Relaxed structures from a DFT study of SiCl4 adsorbed on bare monoclinic WO3(001)

They can include metastable forms and reference structures, such as a clean host or a free molecule. Learned potentials proposed many of the starting structures, and made any amorphous part.

A slab (Cl4O96SiW32), relaxed in r2SCAN+rVV10 with the first 64 atoms held:
133
Lattice="10.4162 0 0 -0.0416 10.4161 0 0 0 37" pbc="T T F"
O 4.424 1.112 5
O 9.318 1.441 5.007
O 9.612 6.32 5
O 4.089 6.649 5.007
W 4.149 1.048 6.661
W 9.277 1.123 6.662
O 8.126 4.812 6.746
O 2.88 4.854 6.699
W 4.048 6.331 6.662
W 9.336 6.256 6.661
O 2.897 10.02 6.746
O 8.067 10.062 6.699
O 2.665 2.281 6.782
O 5.561 5.127 6.781
O 7.852 7.489 6.782
O 0.332 10.335 6.781
O 7.856 2.3 7.171
O 0.109 2.528 7.24
O 5.28 2.561 7.194
O 0.368 5.108 7.168
O 2.628 7.508 7.171
O 5.297 7.737 7.24
O 0.051 7.769 7.194
O 5.555 10.316 7.168
W 1.564 3.659 7.407
W 6.673 3.763 7.408
W 6.751 8.867 7.407
W 1.444 8.971 7.408
O 9.296 0.739 8.964
O 3.805 1.02 8.976
O 4.067 5.947 8.964
O 8.992 6.228 8.976
O 1.916 3.687 9.095
O 6.723 4.072 9.104
O 7.103 8.895 9.095
O 1.494 9.28 9.104
W 4.215 0.994 10.665
W 9.344 1.102 10.664
O 0.459 2.131 10.727
O 5.624 2.179 10.667
O 8.207 2.538 10.728
O 0.05 4.708 10.725
W 9.402 6.202 10.665
W 4.115 6.31 10.664
O 5.646 7.339 10.727
O 0.395 7.387 10.667
O 2.978 7.746 10.728
O 5.237 9.916 10.725
O 3.039 2.491 11.233
O 5.211 4.751 11.222
O 2.626 5.152 11.223
O 8.226 7.699 11.233
O -0.018 9.959 11.222
O 7.813 10.36 11.223
W 1.601 3.622 11.293
W 6.707 3.693 11.293
O 7.883 5.107 11.284
W 6.788 8.83 11.293
W 1.478 8.902 11.293
O 2.654 10.315 11.284
O 4.554 1.029 12.857
O 9.432 1.367 12.868
O 9.741 6.237 12.857
O 4.203 6.575 12.868
O 6.743 3.257 12.978
O 1.195 3.592 12.986
O 1.508 8.462 12.977
O 6.387 8.796 12.988
W 9.459 0.919 14.55
W 4.148 0.994 14.549
O 3.059 4.72 14.542
W 4.23 6.127 14.55
O 8.245 9.929 14.544
O 2.718 2.135 14.593
O 8.322 4.68 14.637
O 5.738 5.083 14.627
W 9.344 6.203 14.555
O 7.912 7.341 14.611
O 3.089 9.881 14.61
O 0.509 10.292 14.625
O 7.969 2.087 15.114
O 5.295 2.491 15.114
O 0.485 5.127 15.121
O 2.74 7.295 15.115
O 0.069 7.702 15.124
O 5.667 10.331 15.123
O 0.131 2.441 15.186
W 6.82 3.515 15.183
W 1.534 3.62 15.172
O 5.32 7.647 15.186
W 1.595 8.726 15.182
W 6.722 8.828 15.175
O 9.435 0.53 16.73
O 3.813 0.951 16.719
O 4.2 5.738 16.73
O 9.043 6.167 16.785
O 1.967 3.601 16.857
O 6.863 3.868 16.885
O 7.159 8.801 16.86
O 1.653 9.096 16.882
W 4.194 0.946 18.403
W 9.501 0.854 18.424
W 4.268 6.056 18.425
W 9.389 6.164 18.477
O 0.474 2.059 18.598
O 5.641 2.079 18.613
O 0.161 4.71 18.643
O 0.414 7.322 18.619
O 5.658 7.255 18.608
O 5.341 9.916 18.555
O 8.314 2.312 18.685
O 3.086 7.529 18.68
O 3.097 2.341 19.039
W 1.623 3.556 19.15
O 5.362 4.691 19.066
O 2.801 5.026 19.104
O 8.038 4.964 19.121
O 8.255 7.543 19.107
W 6.791 8.78 19.137
O 0.154 9.921 19.077
O 2.844 10.192 19.144
O 7.996 10.223 19.092
W 6.889 3.487 19.181
W 1.674 8.707 19.183
O 6.852 3.185 20.841
O 1.328 3.46 20.81
O 1.648 8.409 20.843
O 6.4 8.779 20.78
Cl 10.092 5.905 21.477
Cl 7.005 6.255 22.541
Cl 9.067 8.893 22.456
Si 8.89 6.915 22.791
Cl 9.534 6.474 24.65

A slab (Cl4O96SiW32), relaxed in r2SCAN+rVV10 with the first 64 atoms held:
133
Lattice="10.4162 0 0 -0.0416 10.4161 0 0 0 37" pbc="T T F"
O 4.424 1.112 5
O 9.318 1.441 5.007
O 9.612 6.32 5
O 4.089 6.649 5.007
W 4.149 1.048 6.661
W 9.277 1.123 6.662
O 8.126 4.812 6.746
O 2.88 4.854 6.699
W 4.048 6.331 6.662
W 9.336 6.256 6.661
O 2.897 10.02 6.746
O 8.067 10.062 6.699
O 2.665 2.281 6.782
O 5.561 5.127 6.781
O 7.852 7.489 6.782
O 0.332 10.335 6.781
O 7.856 2.3 7.171
O 0.109 2.528 7.24
O 5.28 2.561 7.194
O 0.368 5.108 7.168
O 2.628 7.508 7.171
O 5.297 7.737 7.24
O 0.051 7.769 7.194
O 5.555 10.316 7.168
W 1.564 3.659 7.407
W 6.673 3.763 7.408
W 6.751 8.867 7.407
W 1.444 8.971 7.408
O 9.296 0.739 8.964
O 3.805 1.02 8.976
O 4.067 5.947 8.964
O 8.992 6.228 8.976
O 1.916 3.687 9.095
O 6.723 4.072 9.104
O 7.103 8.895 9.095
O 1.494 9.28 9.104
W 4.215 0.994 10.665
W 9.344 1.102 10.664
O 0.459 2.131 10.727
O 5.624 2.179 10.667
O 8.207 2.538 10.728
O 0.05 4.708 10.725
W 9.402 6.202 10.665
W 4.115 6.31 10.664
O 5.646 7.339 10.727
O 0.395 7.387 10.667
O 2.978 7.746 10.728
O 5.237 9.916 10.725
O 3.039 2.491 11.233
O 5.211 4.751 11.222
O 2.626 5.152 11.223
O 8.226 7.699 11.233
O -0.018 9.959 11.222
O 7.813 10.36 11.223
W 1.601 3.622 11.293
W 6.707 3.693 11.293
O 7.883 5.107 11.284
W 6.788 8.83 11.293
W 1.478 8.902 11.293
O 2.654 10.315 11.284
O 4.554 1.029 12.857
O 9.432 1.367 12.868
O 9.741 6.237 12.857
O 4.203 6.575 12.868
O 6.737 3.251 12.977
O 1.207 3.594 12.989
O 1.511 8.455 12.975
O 6.39 8.798 12.988
W 9.47 0.919 14.549
W 4.149 0.987 14.55
O 2.724 2.135 14.611
O 3.068 4.726 14.579
O 8.32 4.671 14.604
O 5.741 5.085 14.618
W 4.242 6.136 14.554
W 9.337 6.194 14.55
O 7.912 7.343 14.615
O 3.092 9.879 14.604
O 8.249 9.93 14.551
O 0.515 10.289 14.604
O 7.971 2.087 15.123
O 5.295 2.49 15.127
O 0.483 5.125 15.12
O 2.745 7.295 15.124
O 0.069 7.697 15.126
O 5.672 10.336 15.117
O 0.133 2.442 15.174
W 6.821 3.51 15.175
W 1.54 3.623 15.182
O 5.323 7.654 15.181
W 1.592 8.719 15.175
W 6.73 8.836 15.181
O 9.475 0.523 16.711
O 3.825 0.913 16.738
O 9.015 6.128 16.741
O 4.258 5.771 16.775
O 1.942 3.587 16.872
O 6.873 3.904 16.87
O 7.143 8.819 16.87
O 1.647 9.105 16.871
W 9.501 0.858 18.405
W 4.191 0.965 18.424
W 9.38 6.171 18.428
O 5.643 2.097 18.545
W 4.284 6.075 18.475
O 8.321 2.328 18.563
O 0.419 7.294 18.568
O 3.078 7.53 18.647
O 0.476 2.051 18.664
O 0.155 4.716 18.682
O 5.68 7.282 18.668
O 5.35 9.936 18.696
O 0.148 9.904 19.041
O 3.093 2.328 19.068
W 6.909 3.49 19.134
O 5.396 4.693 19.097
O 2.815 4.998 19.069
O 8.288 7.551 19.065
O 2.838 10.176 19.147
O 8.012 10.245 19.093
W 1.605 3.572 19.181
O 8.069 4.971 19.151
W 1.662 8.713 19.154
W 6.805 8.792 19.186
O 6.918 3.07 20.769
O 1.345 3.521 20.848
O 1.593 8.385 20.809
O 6.556 8.745 20.854
Cl 4.047 6.75 21.493
Cl 7.048 5.748 22.45
Cl 4.423 3.679 22.6
Si 5.076 5.571 22.814
Cl 4.66 6.243 24.669

A slab (Cl4O96SiW32), relaxed in r2SCAN+rVV10 with the first 64 atoms held:
133
Lattice="10.4162 0 0 -0.0416 10.4161 0 0 0 37" pbc="T T F"
O 4.424 1.112 5
O 9.318 1.441 5.007
O 9.612 6.32 5
O 4.089 6.649 5.007
W 4.149 1.048 6.661
W 9.277 1.123 6.662
O 8.126 4.812 6.746
O 2.88 4.854 6.699
W 4.048 6.331 6.662
W 9.336 6.256 6.661
O 2.897 10.02 6.746
O 8.067 10.062 6.699
O 2.665 2.281 6.782
O 5.561 5.127 6.781
O 7.852 7.489 6.782
O 0.332 10.335 6.781
O 7.856 2.3 7.171
O 0.109 2.528 7.24
O 5.28 2.561 7.194
O 0.368 5.108 7.168
O 2.628 7.508 7.171
O 5.297 7.737 7.24
O 0.051 7.769 7.194
O 5.555 10.316 7.168
W 1.564 3.659 7.407
W 6.673 3.763 7.408
W 6.751 8.867 7.407
W 1.444 8.971 7.408
O 9.296 0.739 8.964
O 3.805 1.02 8.976
O 4.067 5.947 8.964
O 8.992 6.228 8.976
O 1.916 3.687 9.095
O 6.723 4.072 9.104
O 7.103 8.895 9.095
O 1.494 9.28 9.104
W 4.215 0.994 10.665
W 9.344 1.102 10.664
O 0.459 2.131 10.727
O 5.624 2.179 10.667
O 8.207 2.538 10.728
O 0.05 4.708 10.725
W 9.402 6.202 10.665
W 4.115 6.31 10.664
O 5.646 7.339 10.727
O 0.395 7.387 10.667
O 2.978 7.746 10.728
O 5.237 9.916 10.725
O 3.039 2.491 11.233
O 5.211 4.751 11.222
O 2.626 5.152 11.223
O 8.226 7.699 11.233
O -0.018 9.959 11.222
O 7.813 10.36 11.223
W 1.601 3.622 11.293
W 6.707 3.693 11.293
O 7.883 5.107 11.284
W 6.788 8.83 11.293
W 1.478 8.902 11.293
O 2.654 10.315 11.284
O 4.554 1.029 12.857
O 9.432 1.367 12.868
O 9.741 6.237 12.857
O 4.203 6.575 12.868
O 6.743 3.257 12.978
O 1.195 3.592 12.986
O 1.509 8.462 12.977
O 6.387 8.797 12.988
W 9.46 0.918 14.55
W 4.147 0.995 14.549
O 3.059 4.72 14.543
W 4.231 6.126 14.55
O 8.245 9.929 14.545
O 2.717 2.136 14.592
O 8.322 4.681 14.638
O 5.739 5.083 14.626
W 9.343 6.205 14.555
O 7.911 7.341 14.61
O 3.09 9.882 14.611
O 0.509 10.292 14.625
O 7.969 2.087 15.114
O 5.295 2.491 15.113
O 0.485 5.128 15.121
O 2.741 7.295 15.116
O 0.069 7.702 15.123
O 5.667 10.331 15.124
O 0.131 2.441 15.186
W 6.822 3.515 15.183
W 1.534 3.622 15.172
O 5.32 7.647 15.185
W 1.597 8.726 15.182
W 6.721 8.829 15.175
O 9.438 0.529 16.73
O 3.812 0.955 16.72
O 4.204 5.737 16.73
O 9.042 6.17 16.785
O 1.966 3.602 16.857
O 6.864 3.866 16.885
O 7.158 8.801 16.859
O 1.654 9.095 16.882
W 9.506 0.85 18.425
W 4.19 0.952 18.404
W 4.273 6.052 18.426
W 9.385 6.17 18.478
O 0.475 2.06 18.599
O 5.643 2.078 18.616
O 0.159 4.712 18.646
O 0.416 7.322 18.62
O 5.659 7.256 18.61
O 5.34 9.918 18.556
O 8.318 2.312 18.689
O 3.089 7.53 18.682
O 3.097 2.345 19.038
W 1.618 3.562 19.149
O 5.363 4.689 19.065
O 2.801 5.028 19.103
O 8.037 4.966 19.119
O 8.255 7.547 19.105
W 6.785 8.786 19.137
O 0.155 9.92 19.076
O 2.844 10.194 19.143
O 7.996 10.225 19.091
W 6.895 3.483 19.181
W 1.679 8.703 19.183
O 6.855 3.186 20.842
O 1.327 3.463 20.81
O 1.651 8.408 20.843
O 6.399 8.782 20.78
Cl 10.087 5.907 21.477
Cl 9.071 8.901 22.449
Cl 7.005 6.268 22.553
Si 8.893 6.925 22.793
Cl 9.542 6.492 24.652

A slab (Cl4O96SiW32), relaxed in r2SCAN+rVV10 with the first 64 atoms held:
133
Lattice="10.4162 0 0 -0.0416 10.4161 0 0 0 37" pbc="T T F"
O 4.424 1.112 5
O 9.318 1.441 5.007
O 9.612 6.32 5
O 4.089 6.649 5.007
W 4.149 1.048 6.661
W 9.277 1.123 6.662
O 8.126 4.812 6.746
O 2.88 4.854 6.699
W 4.048 6.331 6.662
W 9.336 6.256 6.661
O 2.897 10.02 6.746
O 8.067 10.062 6.699
O 2.665 2.281 6.782
O 5.561 5.127 6.781
O 7.852 7.489 6.782
O 0.332 10.335 6.781
O 7.856 2.3 7.171
O 0.109 2.528 7.24
O 5.28 2.561 7.194
O 0.368 5.108 7.168
O 2.628 7.508 7.171
O 5.297 7.737 7.24
O 0.051 7.769 7.194
O 5.555 10.316 7.168
W 1.564 3.659 7.407
W 6.673 3.763 7.408
W 6.751 8.867 7.407
W 1.444 8.971 7.408
O 9.296 0.739 8.964
O 3.805 1.02 8.976
O 4.067 5.947 8.964
O 8.992 6.228 8.976
O 1.916 3.687 9.095
O 6.723 4.072 9.104
O 7.103 8.895 9.095
O 1.494 9.28 9.104
W 4.215 0.994 10.665
W 9.344 1.102 10.664
O 0.459 2.131 10.727
O 5.624 2.179 10.667
O 8.207 2.538 10.728
O 0.05 4.708 10.725
W 9.402 6.202 10.665
W 4.115 6.31 10.664
O 5.646 7.339 10.727
O 0.395 7.387 10.667
O 2.978 7.746 10.728
O 5.237 9.916 10.725
O 3.039 2.491 11.233
O 5.211 4.751 11.222
O 2.626 5.152 11.223
O 8.226 7.699 11.233
O -0.018 9.959 11.222
O 7.813 10.36 11.223
W 1.601 3.622 11.293
W 6.707 3.693 11.293
O 7.883 5.107 11.284
W 6.788 8.83 11.293
W 1.478 8.902 11.293
O 2.654 10.315 11.284
O 4.554 1.029 12.857
O 9.432 1.367 12.868
O 9.741 6.237 12.857
O 4.203 6.575 12.868
O 6.738 3.253 12.977
O 1.2 3.589 12.988
O 1.514 8.466 12.978
O 6.382 8.8 12.986
W 9.46 0.918 14.55
O 3.058 4.721 14.545
W 4.23 6.127 14.55
W 9.335 6.203 14.549
O 8.246 9.928 14.543
W 4.156 0.997 14.555
O 2.724 2.134 14.61
O 8.318 4.674 14.611
O 5.738 5.084 14.625
O 7.905 7.344 14.593
O 3.093 9.889 14.638
O 0.51 10.292 14.626
O 7.97 2.087 15.116
O 5.298 2.494 15.124
O 0.48 5.123 15.123
O 2.74 7.295 15.114
O 0.066 7.7 15.113
O 5.672 10.336 15.121
O 0.132 2.439 15.186
W 6.825 3.518 15.182
W 1.534 3.621 15.175
O 5.318 7.649 15.186
W 1.593 8.723 15.183
W 6.721 8.83 15.172
O 9.432 0.529 16.73
O 4.208 5.738 16.731
O 9.001 6.163 16.72
O 3.855 0.961 16.784
O 1.97 3.594 16.86
O 6.883 3.888 16.882
O 7.153 8.81 16.858
O 1.635 9.075 16.885
W 9.5 0.845 18.425
W 4.275 6.059 18.426
W 9.378 6.159 18.404
W 4.199 0.961 18.477
O 0.472 2.048 18.608
O 5.645 2.114 18.619
O 0.153 4.71 18.558
O 0.413 7.287 18.617
O 5.662 7.268 18.6
O 5.346 9.92 18.646
O 8.317 2.322 18.68
O 3.087 7.521 18.69
O 8.284 7.553 19.038
O 3.068 2.339 19.104
W 1.599 3.576 19.137
O 5.384 4.713 19.076
O 2.808 5.017 19.092
O 8.072 4.986 19.143
O 0.134 9.899 19.065
O 2.808 10.175 19.12
O 7.988 10.236 19.103
W 6.907 3.496 19.182
W 1.664 8.694 19.182
W 6.806 8.769 19.15
O 6.881 3.2 20.842
O 1.213 3.57 20.78
O 1.626 8.397 20.844
O 6.515 8.672 20.811
Cl 4.902 0.703 21.477
Cl 3.9 3.712 22.423
Cl 1.837 1.082 22.59
Si 3.728 1.741 22.795
Cl 4.405 1.334 24.65
